Relaxed structures: amorphous C65B28N7 at 2.896 g/cm³

A learned potential made each cell by melting and quenching, and DFT then relaxed it at 0 K.

A cell of the glass, at a fixed density (B27C63N7), relaxed in r2SCAN+rVV10:
97
Lattice="8.6954 0 0 0 8.6954 0 0 0 8.6954" pbc="T T T"
C 0.475 1.791 0.223
B 3.675 8.354 0.153
C 7.75 1.096 0.402
C 4.031 2.053 0.648
C 2.451 4.686 0.613
B 1.051 5.285 0.564
C 5.148 8.486 0.638
C 6.437 6.29 0.693
C 0.027 7.308 0.858
C 1.135 8.3 0.989
C 6.635 1.739 1.078
C 7.668 3.948 1.221
C 5.287 1.129 1.286
C 5.847 7.348 1.26
C 0.881 2.31 1.552
C 6.605 3.025 1.628
B 7.371 5.434 1.7
C 0.196 6.024 1.684
B 8.341 8.606 1.657
C 3.146 4.203 1.776
C 3.401 2.755 1.937
C 0.007 3.219 2.024
C 2.109 1.953 2.312
B 1.83 8.109 2.33
C 5.59 3.437 2.465
C 3.905 5.119 2.488
C 5.238 4.775 2.601
C 2.582 0.628 2.698
C 5.817 7.173 2.717
C 3.489 6.448 2.793
C 5.096 1.2 2.91
C 6.272 5.709 2.882
C 1.05 5.793 2.867
B 3.976 0.179 3.022
C 4.529 2.579 3.001
C 4.397 7.424 3.034
C 2.102 6.78 3.176
C 8.088 8.368 3.239
C 0.051 3.565 3.407
C 1.01 4.615 3.6
C 6.717 7.955 3.642
B 1.938 1.607 3.889
B 6.186 0.77 4.075
B 6.141 5.44 4.419
C 0.164 8.39 4.409
B 4.008 2.848 4.454
C 8.16 2.928 4.486
B 2.042 4.207 4.749
N 1.102 0.673 4.757
C 7.314 1.788 4.807
N 2.631 2.571 4.788
C 6.538 6.932 4.815
N 3.196 5.165 4.895
B 2.534 6.503 4.865
C 5.921 4.234 5.3
C 7.626 6.236 5.411
N 5.444 0.362 5.564
B 0.014 7.31 5.603
C 4.876 3.295 5.668
C 8.501 3.625 5.758
B 4.087 4.691 5.861
N 3.458 7.587 5.906
B 5.89 7.691 5.873
B 4.032 0.21 5.997
C 1.367 0.9 6.049
B 7.284 4.715 5.97
C 1.412 6.579 5.969
C 1.203 4.151 6.075
C 7.365 1.694 6.303
B 2.32 2.064 6.251
C 1.013 5.445 6.669
B 5.941 1.239 6.785
C 8.236 2.673 6.779
B 2.207 7.562 6.881
C 3.579 1.338 6.953
C 4.78 2.339 6.987
B 4.235 6.793 7.079
C 8.436 8.005 7.13
C 1.129 0.036 7.21
C 1.752 3.241 7.163
C 4.149 5.24 7.3
N 5.731 7.229 7.253
B 7.415 0.504 7.573
C 6.759 4.82 7.569
C 0.398 2.864 7.875
C 0.366 5.579 7.924
B 5.283 4.364 7.969
C 6.771 6.276 8.002
B 5.847 8.536 7.975
B 2.913 3.802 8.055
C 8.276 6.877 8.123
N 3.15 7.176 8.192
C 4.386 3.105 8.29
B 8.086 4.2 8.358
B 3.212 5.734 8.442
C 3.084 1.032 8.481
C 1.471 0.673 8.576

A cell of the glass, at a fixed density (B29C67N7), relaxed in r2SCAN+rVV10:
103
Lattice="8.868 0 0 0 8.868 0 0 0 8.868" pbc="T T T"
B 4.542 8.283 0.078
C 8.362 2.205 0.162
C 5.866 0.413 0.286
C 3.223 2.181 0.469
C 5.294 6.813 0.496
C 5.538 1.742 0.618
C 0.894 2.436 0.676
C 6.782 7.22 0.681
C 2.7 0.901 0.835
C 1.3 1.004 0.987
C 7.334 4.796 1.227
C 3.493 8.643 1.225
C 0.438 8.851 1.29
B 2.585 7.432 1.397
C 6.631 8.563 1.353
C 7.701 1.946 1.533
B 0.282 6.136 1.539
C 7.565 6.231 1.478
C 1.041 7.494 1.548
C 4.598 5.985 1.6
C 7.926 0.425 1.749
C 6.214 2.377 1.71
N 3.207 6.21 1.733
N 1.032 4.884 1.795
B 6.112 3.996 1.87
C 0.837 3.291 1.99
B 2.414 5.053 1.978
B 3.246 2.341 2.166
C 5.041 4.936 2.354
C 4.367 0.037 2.462
C 8.367 2.859 2.548
C 7.699 4.13 2.479
C 5.733 8.414 2.544
N 2.997 3.903 2.625
C 1.977 2.916 2.882
B 7.529 6.354 3.014
B 1.573 7.704 3.02
C 4.227 1.457 3.082
B 5.701 1.842 3.133
B 8.193 0.004 3.199
B 4.197 4.133 3.358
C 7.536 4.967 3.575
C 6.236 7.671 3.625
C 2.165 0.003 3.762
C 7.733 7.574 3.838
B 3.692 0.176 3.909
B 8.203 2.291 4.027
B 1.314 1.107 4.082
N 8.754 0.889 4.155
C 1.791 2.537 4.313
C 6.605 1.955 4.399
C 5.309 7.076 4.518
C 1.721 7.591 4.496
C 4.362 3.514 4.832
C 0.513 3.035 4.964
C 7.74 4.713 4.997
B 3.005 7.003 4.977
C 4.247 7.942 4.963
B 3.18 2.428 5.069
B 5.837 3.114 5.13
C 0.306 4.473 5.07
N 5.358 5.834 5.099
B 4.081 4.977 5.21
B 1.297 5.572 5.227
N 2.801 5.602 5.153
C 8.16 7.616 5.271
B 8.142 0.352 5.504
C 6.694 0.99 5.485
C 0.713 7.092 5.452
C 6.96 3.861 5.949
B 6.605 5.479 5.878
C 0.413 2.467 6.403
B 7.46 6.871 6.404
C 4.902 8.212 6.409
C 3.123 1.738 6.5
C 5.757 0.716 6.628
C 0.178 0.945 6.699
C 7.934 3.127 6.831
C 1.31 0.036 6.998
C 2.65 0.352 6.963
B 5.914 7.056 6.957
C 0.903 7.466 6.992
B 1.857 2.515 7.149
B 4.545 1.722 7.154
C 3.736 8.246 7.425
C 1.856 6.548 7.548
C 3.165 6.891 7.567
N 8.481 6.945 7.571
C 3.993 5.828 7.758
C 6.702 0.379 7.86
B 8.051 1.115 7.922
C 1.333 5.27 7.872
C 3.622 4.514 7.977
B 8.676 5.536 8.045
C 5.36 6.066 8.018
B 7.225 7.681 8.049
B 6.015 4.673 8.094
C 7.877 3.275 8.19
C 4.79 3.733 8.223
C 2.251 4.239 8.173
C 4.571 2.344 8.613
C 7.526 4.565 8.644
C 2.016 2.864 8.657

A cell of the glass, at a fixed density (B27C63N7), relaxed in r2SCAN+rVV10:
97
Lattice="8.6954 0 0 0 8.6954 0 0 0 8.6954" pbc="T T T"
N 7.081 2.746 0.005
C 7.344 7.849 0.019
C 8.208 0.335 0.104
C 2.067 1.861 0.065
C 5.939 7.717 0.082
C 3.288 8.24 0.077
B 5.648 6.18 0.178
C 7.95 6.54 0.204
C 4.803 0.012 0.262
C 0.555 3.948 0.47
B 7.464 4.138 0.551
C 4.746 3.116 0.685
C 2.328 0.531 0.825
B 7.475 1.566 0.939
C 1.467 5.136 0.916
B 4.249 4.691 0.983
C 1.107 2.689 1.119
B 0.77 0.214 1.295
B 0.328 6.27 1.405
N 5.452 5.47 1.645
B 5.293 0.231 1.737
C 0.11 1.744 1.81
C 2.628 4.528 1.774
C 2.277 3.126 1.893
C 6.724 4.698 1.893
N 6.297 1.24 1.991
C 1.08 7.517 2.082
C 2.827 0.826 2.197
B 5.39 2.605 2.192
C 7.735 5.726 2.342
B 5.528 6.73 2.358
C 2.974 2.13 2.577
C 7.039 6.929 2.674
C 4.75 7.95 2.875
C 6.33 3.751 3.005
C 2.191 7.371 2.954
C 3.252 8.429 3.139
C 8.315 2.008 3.233
B 7.072 0.902 3.307
C 4.19 2.472 3.308
B 2.783 4.828 3.329
C 7.63 8.038 3.32
B 0.445 8.243 3.351
B 8.259 4.812 3.504
C 7.687 3.376 3.653
C 4.112 3.859 3.845
C 5.31 4.491 3.948
C 2.311 6.267 3.854
B 0.613 1.619 4.339
B 1.065 5.469 4.39
C 5.237 8.171 4.383
C 4.53 1.587 4.485
N 0.962 0.229 4.572
C 3.803 0.171 4.614
C 5.922 0.856 4.569
C 1.52 4.087 4.566
N 8.296 5.739 4.712
B 7.493 7.07 4.666
B 3.097 4.164 5.034
C 5.202 5.504 5.089
C 5.828 6.936 5.122
C 0.848 2.87 5.206
B 7.964 3.402 5.265
B 2.698 6.455 5.354
C 6.817 1.246 5.624
C 3.781 5.48 5.728
B 0.784 8.06 5.781
B 4.514 2.284 5.949
C 8.067 4.906 5.944
N 8.01 7.719 5.956
B 3.711 0.001 6.25
C 6.955 2.543 6.191
B 7.868 0.423 6.29
C 2.905 3.183 6.255
B 6.752 6.929 6.344
C 1.627 2.546 6.389
C 5.623 4.702 6.477
C 1.804 7.187 6.507
C 5.682 3.194 6.595
N 4.396 1.108 6.804
C 0.438 4.962 6.931
C 6.864 5.46 6.878
C 4.221 4.978 7.114
C 1.264 6.043 7.309
C 3.013 7.774 7.266
C 3.427 3.741 7.383
C 0.021 0.983 7.501
C 1.281 1.697 7.486
B 7.956 2.63 7.469
C 0.331 3.818 7.737
B 5.055 1.228 8.033
C 5.695 2.673 8.223
C 7.105 5.45 8.382
C 4.239 5.73 8.403
C 1.939 5.969 8.509
C 3.178 6.775 8.454
B 3.354 2.87 8.673

A cell of the glass, at a fixed density (B29C67N7), relaxed in r2SCAN+rVV10:
103
Lattice="8.868 0 0 0 8.868 0 0 0 8.868" pbc="T T T"
C 2.864 8.292 0.006
C 7.621 3.832 0.146
C 5.317 2.957 0.277
C 5.677 7.669 0.26
N 2.098 2.091 0.425
C 0.215 4.08 0.445
C 4.028 5.138 0.392
N 6.767 5.111 0.562
B 5.355 4.406 0.816
C 5.069 1.758 0.898
C 7.95 1.275 1.104
B 7.091 2.612 1.202
C 0.833 8.624 1.161
C 2.108 6.326 1.263
B 8.413 7.588 1.325
C 2.174 7.909 1.332
C 3.548 5.921 1.412
C 5.906 8.414 1.427
B 1.508 2.095 1.709
C 7.298 8.755 1.76
C 0.43 4.26 1.928
C 0.434 0.993 1.961
B 7.211 5.586 2.024
C 4.562 1.53 2.199
C 1.08 5.685 2.325
B 4.75 0.011 2.442
C 5.488 4.155 2.546
C 8.649 6.556 2.452
C 6.769 3.193 2.636
C 1.232 3.274 2.603
C 2.891 8.361 2.561
C 7.891 4.285 2.736
C 4.262 6.181 2.687
C 5.778 5.657 2.873
C 3.889 2.416 3.001
C 4.163 3.819 2.983
C 3.887 7.571 3.172
C 7.361 0.32 3.254
B 0.054 0.882 3.518
C 3.436 5.028 3.46
C 1.905 5.301 3.626
B 2.335 0.483 3.661
B 6.88 1.856 3.773
C 8.303 6.962 3.862
C 7.253 7.993 3.977
C 4.74 8.316 4.035
C 3.142 1.773 4.103
B 1.444 3.721 4.09
C 8.164 4.512 4.148
C 6.173 5.868 4.336
N 1.152 0.09 4.445
C 8.345 2.063 4.614
B 4.424 0.874 4.715
C 7.731 5.792 4.674
N 1.805 6.35 4.655
B 5.887 7.463 4.665
N 5.727 1.894 4.836
B 0.717 7.42 4.825
C 8.751 3.507 4.914
C 2.487 2.795 5.025
B 3.926 4.953 5.107
C 5.487 4.875 5.204
B 5.759 3.281 5.41
B 0.854 1.1 5.547
B 2.865 6.264 5.531
C 3.495 3.617 5.783
B 5.711 0.918 5.992
C 8.277 1.272 5.953
C 6.404 8.444 6.01
B 7.879 8.653 6.07
C 1.878 2.028 6.197
B 8.038 6.101 6.221
C 8.84 7.506 6.34
B 4 0.442 6.418
B 0.294 3.92 6.386
C 5.647 7.357 6.43
C 5.945 5.024 6.578
C 3.03 7.12 6.756
C 6.274 3.639 6.896
C 2.994 1.378 7.023
N 8.778 5.111 7.01
C 4.289 7.749 7.003
B 3.869 2.776 7.059
C 1.428 3.174 7.084
C 6.358 6.23 7.063
B 7.932 1.831 7.345
C 2.775 3.913 7.333
C 5.678 1.334 7.465
C 7.483 3.338 7.642
C 5.323 2.751 7.711
C 0.563 7.708 7.726
C 2.088 7.29 7.904
C 2.972 4.929 8.313
B 0.37 5.466 8.418
B 2.561 0.979 8.469
B 6.833 6.498 8.535
C 4.375 8.093 8.498
C 0.408 0.013 8.621
C 8.333 1.009 8.571
B 1.233 3.048 8.611
B 5.311 0.552 8.743
C 1.884 5.908 8.657
N 8.429 6.809 8.753

A cell of the glass, at a fixed density (B27C63N7), relaxed in r2SCAN+rVV10:
97
Lattice="8.6954 0 0 0 8.6954 0 0 0 8.6954" pbc="T T T"
C 3.358 0.492 0.074
N 6.115 4.536 0.092
N 6.541 1.913 0.232
C 2.239 2.767 0.17
B 4.587 4.51 0.442
C 4.274 7.097 0.419
C 0.873 2.202 0.493
C 0.794 7.778 0.601
C 8.689 3.528 0.665
B 1.835 6.587 0.716
C 6.639 7.081 0.877
B 7.968 7.868 0.898
C 4.13 8.475 0.994
C 4.55 5.885 1.244
B 6.126 5.563 1.329
B 3.128 2.822 1.548
N 4.326 3.537 1.588
C 1.381 8.678 1.614
B 6.184 1.457 1.726
C 0.982 1.383 1.779
C 7.41 0.199 1.975
C 5.048 0.135 2.077
C 0.198 3.972 2.094
C 2.329 6.624 2.249
C 6.283 7.843 2.175
B 3.807 6.302 2.433
C 1.984 2.176 2.523
B 5.508 3.781 2.522
C 2.161 8.022 2.554
B 8.369 1.13 2.668
N 6.265 2.607 2.711
C 1.344 3.497 2.793
C 6.489 5.251 2.836
B 8.044 5.052 2.866
C 6.134 6.752 3.379
C 2.168 4.323 3.547
C 4.393 8.413 3.518
C 2.714 1.51 3.598
C 4.644 6.895 3.606
C 2.879 0.019 3.664
B 1.8 5.815 3.67
C 0.237 5.973 3.768
N 8.104 1.671 3.997
B 6.856 2.461 4.01
C 3.362 3.771 4.085
C 3.59 2.33 4.199
B 8.496 7.323 4.342
C 5.18 0.421 4.54
C 6.925 7.287 4.636
C 4.277 4.633 4.661
C 4.069 6.142 4.8
C 2.595 6.473 4.888
C 4.709 1.764 4.96
B 8.256 5.193 4.99
C 2.38 8.054 5.03
B 8.507 0.824 5.097
C 6.309 8.568 5.109
C 0.838 8.293 5.204
C 5.852 2.734 5.294
C 7.097 6.019 5.648
C 5.121 4.029 5.753
C 7.196 0.751 6.008
B 8.592 3.927 6.017
B 2.408 3.959 6.134
B 5.77 5.424 6.083
C 2.274 5.648 6.137
B 3.874 1.292 6.207
N 1.185 3.158 6.194
C 4.587 6.433 6.229
B 4.765 8.005 6.342
C 3.19 8.646 6.264
C 6.557 2.097 6.438
C 0.62 7.574 6.539
C 1.074 6.178 6.685
C 3.909 3.617 6.76
B 0.299 2.346 6.993
C 7.626 3.057 6.984
B 7.899 7.448 7.041
C 3.409 5.953 7.179
C 7.558 6.021 7.285
C 7.116 8.666 7.303
C 4.149 2.268 7.404
C 0.215 5.398 7.485
C 5.659 8.525 7.546
B 5.604 1.59 7.681
C 2.725 8.339 7.727
C 3.539 4.615 7.872
B 1.106 8.499 7.876
N 0.411 1.287 8.075
B 6.365 5.901 8.186
C 3.027 6.92 8.267
B 7.628 0.93 8.44
C 3.258 1.903 8.426
C 2.18 4.137 8.385
C 0.84 4.616 8.528
C 5.594 7.306 8.451
B 7.197 3.363 8.569
